Relaxed surfaces of Mg2GaZn3 (P63/mmc)

Miller indices refer to the conventional cell with roughly a = 5.2 Å, c = 8.7 Å. A slab's termination, or an adsorbate's site, needn't be the most stable one. Unless it was free, the lattice is the bulk crystal's, which may come from another functional.

A (0001) slab (4 Ga, 8 Mg and 12 Zn atoms), relaxed in r2SCAN with the first 8 atoms held:
24
Lattice="5.2194 0 0 -2.6097 4.5201 0 0 0 29.5138" pbc="T T F"
Ga 0 0 11.893
Mg 2.61 1.507 12.442
Zn 0 1.56 13.985
Zn -1.259 3.74 13.985
Zn 1.259 3.74 13.985
Mg 2.61 1.507 15.529
Ga 0 0 16.077
Mg 0 3.013 16.626
Mg 2.61 1.507 7.236
Ga 0 0 7.414
Mg 0 3.013 8.186
Zn 1.322 0.763 9.737
Zn 3.897 0.763 9.737
Zn 2.61 2.993 9.737
Mg 0 3.013 11.308
Zn 1.344 0.776 18.201
Zn 3.875 0.776 18.201
Zn 2.61 2.968 18.201
Mg 0 3.013 19.794
Ga 0 0 20.308
Mg 2.61 1.507 21.157
Zn 0 1.513 22.527
Zn -1.299 3.763 22.527
Zn 1.299 3.763 22.527

A (0001) slab (8 Ga, 16 Mg and 24 Zn atoms), relaxed in r2SCAN with the first 22 atoms held:
48
Lattice="5.2194 0 0 0 9.0402 0 0 0 31.0573" pbc="T T F"
Ga 0 0 11.893
Ga 2.61 4.52 11.893
Mg 2.61 1.507 12.442
Mg 0 6.027 12.442
Zn 0 1.56 13.985
Zn 1.259 3.74 13.985
Zn 3.961 3.74 13.985
Zn 2.61 6.08 13.985
Zn 1.351 8.26 13.985
Zn 3.868 8.26 13.985
Mg 2.61 1.507 15.529
Mg 0 6.027 15.529
Ga 0 0 16.077
Ga 2.61 4.52 16.077
Mg 0 3.013 16.626
Mg 2.61 7.534 16.626
Zn 1.351 0.78 18.17
Zn 3.868 0.78 18.17
Zn 2.61 2.96 18.17
Zn 1.259 5.3 18.17
Zn 3.961 5.3 18.17
Zn 0 7.48 18.17
Mg 0 6.026 7.262
Ga 2.61 4.675 7.466
Ga 0 8.911 7.539
Mg 0 2.908 8.106
Mg 2.61 7.609 8.168
Zn 2.61 2.976 9.599
Zn 1.336 0.755 9.685
Zn 3.883 0.755 9.685
Zn 1.29 5.268 9.77
Zn 3.93 5.268 9.77
Zn 0 7.492 9.829
Mg 0 2.994 11.256
Mg 2.61 7.544 11.337
Mg 0 3.07 19.793
Mg 2.61 7.498 19.783
Ga 2.61 4.526 20.277
Ga 0 9.032 20.289
Mg 2.61 1.502 20.728
Mg 0 6.041 21.276
Zn 0 1.533 22.538
Zn 1.304 3.764 22.493
Zn 3.916 3.764 22.493
Zn 2.61 6.06 22.477
Zn 1.341 8.32 22.466
Zn 3.878 8.32 22.466
Mg 2.61 1.536 23.629

A (10-11) slab (12 Ga, 24 Mg and 36 Zn atoms), relaxed in r2SCAN with the first 26 atoms held:
72
Lattice="9.8629 0 0 -2.7621 10.0667 0 0 0 26.2512" pbc="T T F"
Mg 0.323 0.089 11.137
Mg -1.058 5.122 11.137
Zn 2.564 2.008 11.753
Zn 1.849 4.614 11.753
Zn 1.183 7.042 11.753
Zn 0.467 9.648 11.753
Ga 4.339 3.897 12.061
Ga 2.958 8.93 12.061
Zn 7.495 0.751 12.369
Zn 6.829 3.179 12.369
Zn 6.114 5.785 12.369
Zn 5.448 8.212 12.369
Mg -0.127 2.671 12.984
Mg -1.508 7.705 12.984
Mg 4.804 1.318 13.647
Mg 3.423 6.352 13.647
Zn 1.898 0.521 13.671
Zn 0.517 5.554 13.671
Ga 7.889 4.871 14.049
Ga 6.508 9.904 14.049
Zn 5.399 4.187 14.428
Zn 4.018 9.221 14.428
Mg 2.492 3.39 14.451
Mg 1.111 8.423 14.451
Mg 7.424 2.037 15.114
Mg 6.043 7.07 15.114
Mg 0.41 8.235 7.311
Zn 5.18 0.108 7.737
Zn 3.14 7.598 7.748
Zn 4.641 2.608 7.849
Zn 3.959 5.172 7.868
Ga 7.063 1.914 8.023
Ga 5.68 7.003 8.04
Zn -1.622 6.285 8.246
Zn -2.335 8.869 8.239
Zn 9.504 1.187 8.396
Zn 8.779 3.824 8.385
Mg 2.556 0.8 8.875
Mg 1.244 5.658 8.888
Mg 4.783 9.421 9.406
Mg 6.215 4.432 9.484
Zn 3.227 3.592 9.667
Zn 1.911 8.652 9.747
Ga 0.753 2.92 10
Ga -0.594 7.96 10.086
Zn 6.798 7.283 10.432
Mg 5.267 1.433 10.486
Zn 8.134 2.221 10.475
Mg 3.885 6.491 10.493
Zn 0.492 1.537 15.767
Zn -0.202 3.961 15.764
Zn -0.926 6.547 15.768
Zn -1.574 8.991 15.786
Ga 3.02 0.845 15.99
Ga 1.625 5.833 15.993
Zn 5.469 0.121 16.288
Zn 3.379 7.709 16.272
Zn 4.829 2.698 16.486
Zn 4.141 5.163 16.464
Mg 5.671 9.668 16.976
Mg 6.959 4.612 17.121
Mg 0.646 8.294 17.64
Mg 2.186 3.301 17.721
Zn 9.102 2.503 17.868
Zn 7.671 7.499 17.871
Ga 6.665 1.699 18.089
Ga 5.185 6.941 18.096
Mg 1.313 0.383 18.367
Mg -0.085 5.363 18.359
Zn 4.076 0.98 18.491
Zn 2.619 6.257 18.473
Mg 3.323 9.021 18.874

A (20-21) slab (10 Ga, 20 Mg and 30 Zn atoms), relaxed in r2SCAN with the first 20 atoms held:
60
Lattice="5.2194 0 0 2.6097 17.3369 0 0 0 24.7228" pbc="T T F"
Ga 5.219 16.158 10.433
Zn 2.61 5.288 10.563
Zn 3.868 13.935 10.64
Zn 6.571 13.935 10.64
Mg 2.61 11.196 10.653
Mg 5.219 6.764 11.017
Ga 2.61 2.861 11.524
Mg 2.61 16.295 12.03
Zn 3.961 9.124 12.407
Zn 6.478 9.124 12.407
Mg 5.219 11.863 12.394
Zn 2.61 0.435 12.485
Ga 2.61 6.901 12.615
Zn 2.61 13.367 12.745
Mg 5.219 1.939 12.835
Zn 1.259 4.678 12.822
Zn 3.961 4.678 12.822
Mg 5.219 14.843 13.199
Ga 2.61 10.94 13.706
Mg 5.219 7.038 14.212
Ga 5.219 3.883 7.407
Mg 2.61 0.058 7.75
Zn 5.219 1.456 7.915
Zn 3.864 10.245 8.043
Zn 6.575 10.245 8.043
Mg 2.61 12.944 8.102
Ga 5.219 8.05 8.231
Zn 5.219 14.615 8.213
Mg 2.61 3.184 8.344
Zn 1.309 5.823 8.381
Zn 3.91 5.823 8.381
Mg 2.61 16.02 8.739
Ga 5.219 12.15 9.198
Mg 2.61 8.13 9.603
Zn 1.261 1.061 10.179
Zn 3.959 1.061 10.179
Mg 5.219 3.749 10.254
Zn 5.219 9.712 10.331
Mg 2.61 2.648 14.539
Zn 3.939 17.234 14.627
Zn 6.5 17.234 14.627
Zn 2.61 8.522 14.666
Ga 2.61 14.991 14.764
Zn 5.219 4.115 14.908
Zn 3.96 12.742 15.034
Zn 6.479 12.742 15.034
Mg 5.219 10.063 15.144
Mg 2.61 5.677 15.595
Ga 5.219 1.669 16.094
Mg 5.219 15.144 16.461
Zn 1.302 8.024 16.806
Zn 3.917 8.024 16.806
Mg 2.61 10.664 16.878
Zn 2.61 16.503 17.029
Mg 2.61 0.877 17.111
Ga 5.219 5.806 17.05
Zn 1.357 3.597 17.186
Zn 3.862 3.597 17.186
Zn 5.219 12.294 17.248
Mg 2.61 13.685 17.472

A (10-13) slab (10 Ga, 20 Mg and 30 Zn atoms), relaxed in r2SCAN with the first 18 atoms held:
60
Lattice="5.2194 0 0 2.6097 15.9348 0 0 0 25.9635" pbc="T T F"
Zn 3.868 13.851 10.905
Zn 6.571 13.851 10.905
Mg 2.61 0.627 11.045
Zn 5.219 4.624 11.682
Ga 2.61 8.242 11.908
Zn 5.219 11.859 12.134
Mg 2.61 15.856 12.77
Zn 1.351 2.632 12.911
Zn 3.868 2.632 12.911
Mg 2.61 5.389 13.023
Ga 5.219 14.286 13.095
Mg 5.219 7.248 13.166
Zn 3.961 10.004 13.278
Zn 6.478 10.004 13.278
Mg 2.61 12.715 13.419
Zn 2.61 0.777 14.056
Ga 5.219 4.395 14.282
Zn 2.61 8.013 14.508
Ga 2.597 15.5 7.251
Zn 2.603 3.601 7.689
Mg 5.222 7.644 8.032
Ga 2.631 6.016 8.052
Zn 3.909 10.273 8.146
Zn 6.528 10.273 8.151
Mg 2.606 12.892 8.187
Zn 1.3 1.575 8.299
Zn 3.903 1.574 8.308
Mg 5.211 14.897 8.318
Mg 5.215 4.357 8.567
Zn 2.61 8.375 9.188
Ga 5.217 12.127 9.371
Zn 2.608 15.765 9.871
Mg 2.609 3.762 10.458
Zn 1.286 6.444 10.453
Zn 3.938 6.446 10.458
Ga 5.22 2.214 10.676
Mg 5.22 9.215 10.652
Mg 2.61 11.09 10.767
Mg 5.222 12.014 15.158
Zn 3.872 14.749 15.309
Zn 6.574 14.747 15.306
Mg 5.219 1.6 15.381
Mg 2.61 3.45 15.533
Ga 2.611 10.482 15.484
Zn 1.323 6.202 15.734
Zn 3.897 6.202 15.731
Mg 5.222 8.889 15.735
Ga 2.616 0.547 16.824
Zn 2.616 12.984 16.765
Zn 5.223 4.27 17.004
Mg 2.615 8.309 17.618
Zn 3.936 11.023 17.745
Mg 5.225 13.667 17.69
Zn 6.519 11.022 17.751
Mg 2.615 15.716 17.859
Zn 1.309 2.391 18.065
Zn 3.918 2.392 18.067
Ga 5.209 6.657 18.099
Mg 2.612 5.019 18.155
Zn 5.23 9.055 18.526

A (11-22) slab (10 Ga, 20 Mg and 30 Zn atoms), relaxed in r2SCAN:
60
Lattice="9.0402 0 0 0 9.8629 0 0 0 25.3916" pbc="T T F"
Zn 2.916 0.303 7.471
Mg 7.462 1.704 8.026
Mg 6.031 6.558 8.049
Zn 3.677 4.718 8.134
Zn 0.658 9.493 8.056
Ga 4.436 2.167 8.152
Zn 8.359 4.521 8.203
Ga 9.013 6.945 8.21
Zn 5.171 9.489 8.231
Mg 1.474 2.588 8.413
Mg 2.96 7.482 8.373
Zn 7.447 8.849 9.147
Zn 6.043 3.915 9.202
Mg 1.502 5.235 10.106
Mg 2.974 0.3 10.28
Zn 8.191 3.251 10.44
Ga 9.008 0.727 10.46
Zn 3.722 3.233 10.488
Ga 4.539 5.691 10.489
Zn 0.748 8.125 10.47
Zn 5.337 8.179 10.451
Mg 5.971 1.226 10.732
Mg 7.565 6.142 10.755
Zn 1.502 2.563 11.538
Zn 2.98 7.493 11.551
Mg 6.018 3.855 12.443
Mg 7.568 8.812 12.397
Zn 0.792 6.838 12.636
Zn 3.705 1.929 12.652
Ga 0 4.339 12.696
Zn 5.335 6.748 12.74
Ga 4.52 9.27 12.696
Zn 8.249 1.84 12.756
Mg 3.022 4.822 12.949
Mg 1.472 9.728 12.995
Zn 6.06 1.185 13.84
Zn 7.538 6.114 13.854
Mg 1.475 2.535 14.637
Mg 3.07 7.452 14.659
Zn 3.704 0.499 14.941
Zn 8.292 0.553 14.922
Ga 4.501 2.986 14.902
Zn 5.319 5.445 14.904
Ga 0.032 7.951 14.932
Zn 0.849 5.427 14.951
Mg 6.067 8.378 15.112
Mg 7.538 3.442 15.285
Zn 2.997 4.763 16.189
Zn 1.593 9.691 16.245
Mg 6.08 1.196 17.019
Mg 7.566 6.089 16.979
Ga 0.028 1.733 17.181
Zn 0.681 4.156 17.189
Ga 4.604 6.51 17.239
Zn 3.869 9.051 17.16
Mg 3.009 2.12 17.343
Zn 5.363 3.96 17.258
Zn 8.383 9.047 17.335
Mg 1.578 6.973 17.366
Zn 6.125 8.375 17.92

A (10-12) slab (8 Ga, 16 Mg and 24 Zn atoms), relaxed in r2SCAN:
48
Lattice="5.2194 0 0 0 12.3191 0 0 0 26.3842" pbc="T T F"
Mg 0 2.959 7.419
Zn 1.295 0.335 7.563
Zn 3.924 0.335 7.563
Mg 2.61 10.039 7.925
Zn 0 5.887 8.112
Ga 0 8.351 8.305
Ga 2.61 2.24 8.646
Zn 0 10.927 8.887
Mg 2.61 6.912 9.056
Zn 1.289 4.289 9.566
Zn 3.931 4.289 9.566
Mg 0 1.525 10.095
Mg 2.61 12.028 10.264
Zn 1.329 9.296 10.526
Zn 3.891 9.296 10.526
Mg 0 6.688 10.966
Zn 2.61 2.629 11.261
Ga 2.61 5.218 11.648
Ga 0 11.294 11.63
Zn 2.61 7.804 12.106
Mg 0 3.719 12.281
Zn 1.347 0.975 12.695
Zn 3.873 0.975 12.695
Mg 2.61 10.62 13.116
Mg 0 8.803 13.268
Zn 1.263 6.129 13.689
Zn 3.956 6.129 13.689
Mg 2.61 3.385 14.103
Zn 0 11.619 14.278
Ga 0 1.886 14.736
Ga 2.61 8.129 14.754
Zn 0 4.475 15.124
Mg 2.61 0.416 15.418
Zn 1.281 10.127 15.858
Zn 3.938 10.127 15.858
Mg 0 7.395 16.12
Mg 2.61 5.579 16.289
Zn 1.321 2.815 16.818
Zn 3.898 2.815 16.818
Mg 0 0.192 17.328
Zn 2.61 8.497 17.497
Ga 0 4.864 17.738
Ga 2.61 11.072 18.079
Zn 2.61 1.217 18.272
Mg 0 9.384 18.459
Zn 1.314 6.769 18.821
Zn 3.905 6.769 18.821
Mg 2.61 4.145 18.965

A (11-23) slab (12 Ga, 24 Mg and 36 Zn atoms), relaxed in r2SCAN with the first 29 atoms held:
72
Lattice="9.0402 0 0 4.5201 11.4599 0 0 0 25.7206" pbc="T T F"
Mg 3.013 6.512 10.836
Zn 6.08 2.801 10.938
Zn 9.82 8.562 10.904
Zn 5.3 8.499 10.971
Mg 7.534 10.549 11.039
Ga 4.52 10.95 11.414
Mg 10.547 11.35 11.789
Zn 3.74 1.878 11.924
Zn 8.26 1.941 11.857
Zn 7.48 7.639 11.891
Mg 10.547 3.928 11.992
Ga 4.52 4.328 12.367
Mg 7.534 4.729 12.742
Zn 1.56 1.018 12.843
Zn 5.3 6.779 12.81
Zn 9.82 6.716 12.877
Mg 12.054 8.766 12.945
Ga 9.04 9.167 13.32
Mg 6.027 9.568 13.695
Zn 8.26 0.095 13.83
Zn 3.74 0.158 13.762
Zn 2.96 5.856 13.796
Mg 6.027 2.145 13.898
Ga 9.04 2.546 14.273
Mg 3.013 2.946 14.648
Zn 9.82 4.996 14.715
Zn 10.6 10.695 14.749
Zn 5.3 4.933 14.783
Mg 7.534 6.983 14.851
Zn 0.89 0.872 7.357
Mg 2.971 2.734 7.384
Ga 8.88 3.083 7.508
Mg 6.046 3.533 7.98
Zn 8.241 5.594 7.962
Zn 3.856 5.403 8.058
Zn 7.495 11.214 8.118
Mg 10.562 7.426 8.245
Ga 4.499 7.768 8.501
Mg 7.491 8.29 8.696
Zn 5.23 10.244 8.801
Zn 10.566 4.595 8.949
Zn 9.68 10.203 8.934
Mg 7.535 0.801 9.028
Ga 4.658 1.269 9.325
Zn 11.976 9.441 9.848
Mg 1.489 1.698 9.972
Zn 3.701 3.713 10.007
Zn 8.285 3.674 10.03
Mg 6.036 5.754 10.07
Ga 9.037 6.107 10.464
Ga 4.514 7.388 15.252
Mg 10.541 7.796 15.498
Mg 1.473 0.349 15.722
Zn 8.2 9.805 15.676
Zn 12.815 9.835 15.669
Zn 7.463 4.048 15.868
Ga 4.666 0.761 16.386
Mg 7.55 1.243 16.656
Zn 9.795 3.211 16.789
Zn 5.172 3.304 16.765
Zn 6.04 8.906 16.805
Mg 2.983 5.187 16.939
Ga 9.012 5.67 17.187
Mg 6.068 6.053 17.438
Zn 3.01 2.316 17.581
Zn 8.32 8.13 17.64
Mg 10.592 10.003 17.696
Zn 3.807 7.991 17.8
Ga 4.38 10.522 18.167
Zn 0.926 1.24 18.344
Zn 10.567 7.272 18.265
Mg 7.47 10.829 18.299

A (11-21) slab (10 Ga, 20 Mg and 30 Zn atoms), relaxed in r2SCAN with the first 21 atoms held:
60
Lattice="9.0402 0 0 4.5201 8.7661 0 0 0 26.7326" pbc="T T F"
Mg 3.013 1.917 11.312
Ga 9.04 2.441 11.476
Mg 6.027 2.965 11.639
Zn 0.78 0.041 12.143
Zn 5.3 0.069 12.054
Zn 10.6 4.438 12.098
Mg 6.027 5.912 12.558
Ga 9.04 6.435 12.721
Mg 12.054 6.959 12.885
Zn 3.74 4.063 13.3
Zn 7.48 8.433 13.344
Zn 8.26 4.036 13.388
Mg 7.534 1.14 13.804
Ga 4.52 1.664 13.967
Mg 1.507 2.188 14.13
Zn 5.3 8.058 14.546
Zn 6.08 3.661 14.59
Zn 9.82 8.03 14.634
Mg 10.547 5.135 15.049
Ga 4.52 5.659 15.213
Mg 7.534 6.182 15.376
Zn 9.562 1.307 7.304
Mg 6.078 7.435 7.657
Ga 9.052 7.852 7.746
Mg 11.978 8.327 7.808
Zn 2.968 1.136 8.239
Zn 3.7 5.628 8.242
Zn 8.365 5.556 8.379
Mg 7.527 2.738 8.727
Ga 4.429 3.198 8.833
Mg 10.571 3.646 8.884
Zn 6.061 5.16 9.441
Zn 5.28 0.847 9.489
Zn 0.883 0.809 9.72
Mg 10.561 6.622 10.024
Ga 4.499 7.186 10.25
Mg 7.587 7.691 10.393
Zn 7.457 0.47 10.776
Zn 8.217 4.808 10.799
Zn 3.758 4.768 10.867
Zn 8.284 3.329 15.829
Zn 3.676 3.29 15.866
Zn 12.004 7.64 15.881
Mg 3.072 0.408 16.308
Ga 9.039 0.915 16.455
Mg 6.042 1.435 16.534
Zn 5.44 7.281 16.984
Zn 9.833 7.257 17.155
Zn 1.562 2.936 17.313
Mg 6.085 4.455 17.804
Ga 9.006 4.938 17.785
Mg 3.028 5.38 17.934
Zn 3.842 2.564 18.302
Zn 8.317 2.513 18.484
Zn 7.51 6.916 18.519
Mg 12.035 8.456 18.836
Ga 4.52 0.161 18.969
Mg 1.593 0.628 19.05
Zn 6.072 2.056 19.305
Zn 5.079 6.778 19.417
